Relaxed structures from a DFT study of these cases:
- perovskite CaTiO3 with 4 Y for Ca and 4 Al for Ti in 8 formula units; one quasi-random cell, stress-free
- perovskite YAlO3; stress-free

They can include metastable forms, forms that only their symmetry keeps from distorting, and reference structures, such as a clean host or a free molecule. Many lattices were held, and may come from another functional. Learned potentials proposed many of the starting structures, and made any amorphous part.

A crystal, started in the perovskite structure (4 Al, 4 Ca, 24 O, 4 Ti and 4 Y atoms), loosely relaxed in PBEsol with the lattice free:
40
Lattice="7.5404 0.0004 -0.0922 0.0003 7.4878 0.0005 -0.092 0.0005 7.4944" pbc="T T T"
O 1.641 5.241 -0.018
Y 3.556 3.807 0.143
Ca 7.347 3.833 0.09
O 3.749 1.588 1.382
O 3.747 5.916 1.448
O 5.379 3.765 1.465
O 1.505 0.002 1.609
Ti 5.651 1.853 1.767
Al 5.639 5.618 1.782
Ti 1.854 1.829 1.857
Al 1.859 5.622 1.857
O 2.328 3.769 2.12
O 5.827 7.48 2.083
O -0.009 2.223 2.241
O -0.018 5.297 2.198
Ca 3.918 7.417 3.493
Ca 0.104 7.414 3.564
O 2.258 1.569 3.717
O 5.284 2.209 3.677
O 5.314 5.296 3.664
O 2.172 5.934 3.715
Y 7.193 3.801 3.788
Y 3.644 3.77 3.952
O 1.588 3.75 5.098
O 7.464 5.892 5.22
O -0.061 1.588 5.258
O 5.211 0.007 5.374
Al 5.594 1.874 5.541
Ti 1.773 1.862 5.599
Ti 1.782 5.645 5.581
Al 5.593 5.623 5.552
O 5.954 3.747 5.691
O 3.716 2.267 5.906
O 3.716 5.261 5.865
O 2.084 0.015 6.059
Ca -0.032 7.434 7.297
Y 4.003 7.439 7.304
O 5.877 1.579 7.391
O 5.817 5.911 7.409
O 1.498 2.311 7.461

A crystal, started in the perovskite structure (4 Al, 4 Ca, 24 O, 4 Ti and 4 Y atoms), loosely relaxed in PBEsol with the lattice free:
40
Lattice="7.5152 0.0962 0.0043 0.0963 7.5274 0.0081 0.0043 0.0081 7.4735" pbc="T T T"
O 0.058 2.191 1.469
O 2.371 3.765 1.475
O 3.875 5.99 1.475
O 6.028 7.567 1.514
Ti 1.924 1.825 1.817
Ti 5.718 1.899 1.824
Al 1.99 5.637 1.822
Al 5.765 5.7 1.824
O 5.384 3.827 2.108
O 0.124 5.267 2.102
O 3.815 1.622 2.217
O 1.71 7.524 2.162
O 6.113 1.79 3.693
O 1.66 2.417 3.678
Y 3.719 3.574 3.694
Y 7.281 3.801 3.7
O 2.368 5.354 3.666
O 5.577 5.941 3.684
Ca 3.753 7.322 3.671
Ca 7.457 7.345 3.682
O 3.814 1.622 5.155
O 5.393 3.802 5.245
O 1.693 7.531 5.196
O 0.103 5.276 5.279
Al 5.759 5.719 5.546
Ti 1.911 1.868 5.554
Al 5.697 1.923 5.552
Ti 1.971 5.665 5.564
O 0.057 2.194 5.874
O 2.377 3.762 5.889
O 3.895 5.979 5.869
O 6.018 7.596 5.871
Ca 0.141 0.126 7.392
Y 4.1 0.084 7.383
O 2.24 1.421 7.414
O 5.223 2.142 7.402
Y 4.038 4.09 7.438
O 5.914 5.38 7.421
O 1.696 5.889 7.431
Ca 0.271 3.965 7.451

A crystal, started in the perovskite structure (4 Al, 4 Ca, 24 O, 4 Ti and 4 Y atoms), relaxed in PBEsol with the lattice free:
40
Lattice="7.5264 -0.1068 0.0034 -0.1068 7.5247 0.0084 0.0033 0.0084 7.4644" pbc="T T T"
Ca 0.179 3.67 0.04
O 2.045 6.043 0.022
Ca 0.011 7.266 0.03
O 3.78 1.503 1.447
O 2.26 3.75 1.517
O 5.839 7.426 1.566
O -0.046 5.312 1.652
Ti 1.878 1.823 1.878
Ti 5.678 1.761 1.888
Al 1.823 5.627 1.868
Al 5.606 5.565 1.867
O 1.615 -0.014 2.217
O 0.023 2.264 2.24
O 5.274 3.696 2.156
O 3.704 5.902 2.153
Ca 3.635 0.062 3.729
O 5.431 1.491 3.747
O 2.404 2.16 3.735
Y 7.215 3.879 3.743
Y 3.656 4.053 3.707
O 1.638 5.159 3.719
O 5.874 5.711 3.741
Ca 7.352 0.031 3.77
O 1.618 -0.009 5.233
O 0.012 2.246 5.227
O 5.269 3.681 5.295
O 3.719 5.901 5.328
Al 5.668 1.785 5.604
Ti 1.864 1.858 5.595
Ti 1.814 5.647 5.626
Al 5.598 5.584 5.608
O -0.062 5.312 5.825
O 5.841 7.446 5.934
O 3.788 1.52 6.02
O 2.25 3.749 5.956
O 1.467 1.635 7.463
O 5.892 2.186 7.453
Y 3.963 3.479 7.451
O 5.236 5.344 7.466
Y 3.976 7.277 7.462

A crystal, started in the perovskite structure (4 Al, 4 Ca, 24 O, 4 Ti and 4 Y atoms), relaxed in r2SCAN+rVV10 with the lattice free:
40
Lattice="7.5273 -0.0916 0.0043 -0.0916 7.5253 0.0092 0.0043 0.0092 7.4686" pbc="T T T"
Ca 0.169 3.681 0.04
O 2.049 6.034 0.026
Ca 0.012 7.272 0.029
O 3.783 1.517 1.456
O 2.255 3.758 1.524
O 5.851 7.435 1.589
O -0.034 5.326 1.669
Ti 1.882 1.822 1.877
Ti 5.684 1.773 1.89
Al 1.835 5.631 1.87
Al 5.621 5.58 1.871
O 5.293 3.714 2.141
O 3.718 5.899 2.134
O 1.624 -0.016 2.213
O 0.026 2.256 2.237
Ca 3.656 0.057 3.731
O 2.395 2.163 3.737
Y 7.238 3.891 3.748
Y 3.679 4.045 3.71
O 1.661 5.177 3.719
O 5.864 5.717 3.745
Ca 7.354 0.03 3.771
O 5.428 1.526 3.753
O 1.624 -0.007 5.241
O 0.012 2.238 5.238
O 5.289 3.695 5.318
O 3.737 5.9 5.352
Al 5.673 1.797 5.608
Ti 1.867 1.859 5.6
Al 5.613 5.6 5.611
Ti 1.826 5.652 5.629
O -0.054 5.325 5.816
O 5.941 -0.065 5.907
O 3.794 1.537 6.014
O 2.246 3.754 5.955
O 1.474 1.634 7.468
O 5.896 2.179 7.454
Y 3.972 3.514 7.456
O 5.279 5.368 7.472
Y 3.98 7.29 7.467

A crystal, started in the perovskite structure (4 Al, 4 Ca, 24 O, 4 Ti and 4 Y atoms), relaxed in LDA with the lattice free:
40
Lattice="7.4601 -0.1095 0.0037 -0.1094 7.4588 0.0087 0.0036 0.0087 7.3966" pbc="T T T"
Ca 0.186 3.634 0.039
O 2.02 5.99 0.024
Ca 0.009 7.194 0.03
O 3.745 1.487 1.432
O 2.236 3.717 1.502
O -0.049 5.261 1.635
O 5.79 7.357 1.553
Al 5.556 5.516 1.85
Ti 5.629 1.743 1.869
Ti 1.86 1.804 1.861
Al 1.802 5.578 1.852
O 5.225 3.663 2.135
O 3.669 5.854 2.131
O 1.596 -0.019 2.204
O 0.023 2.245 2.224
Ca 7.279 0.036 3.735
Ca 3.598 0.063 3.695
O 5.378 1.477 3.716
O 2.388 2.138 3.701
Y 7.146 3.842 3.71
Y 3.623 4.019 3.675
O 1.621 5.112 3.685
O 5.816 5.663 3.707
O 1.599 -0.012 5.177
O 0.01 2.226 5.176
O 5.22 3.648 5.251
O 3.686 5.853 5.282
Ti 1.847 1.839 5.543
Al 5.62 1.767 5.554
Al 5.548 5.536 5.559
Ti 1.793 5.597 5.573
O -0.067 5.262 5.775
O 5.903 -0.079 5.872
O 2.228 3.715 5.903
O 3.755 1.504 5.967
O 1.448 1.614 7.396
O 5.846 2.165 7.384
Y 3.93 3.448 7.384
O 5.192 5.297 7.399
Y 3.937 7.208 7.396
